Relaxed structures from a DFT study of gaseous IrClBr2; name: dibromochloroiridium

They can include metastable forms and fragments. An ion may have rearranged or come apart. Learned potentials proposed many of the starting structures.

The neutral form of IrClBr2 (2 Br, 1 Cl and 1 Ir atoms, triplet), relaxed in ωB97X-D3(BJ):
4
pbc="F F F"
Ir -0.194 0.008 -0.26
Cl -2.177 -0.699 0.318
Br 1.013 -0.139 1.703
Br 1.358 0.829 -1.762

The cation of IrClBr2 (2 Br, 1 Cl and 1 Ir atoms, charge +1, quartet), relaxed in ωB97X-D3(BJ):
4
pbc="F F F"
Ir -0.163 0.002 -0.191
Cl -2.154 -0.667 0.269
Br 1.046 -0.132 1.687
Br 1.27 0.797 -1.765

The anion of IrClBr2 (2 Br, 1 Cl and 1 Ir atoms, charge -1, doublet), relaxed in ωB97X-D3(BJ):
4
pbc="F F F"
Ir -0.246 0.077 -0.403
Cl -2.293 -0.646 0.266
Br 0.839 -0.358 1.66
Br 1.699 0.927 -1.523
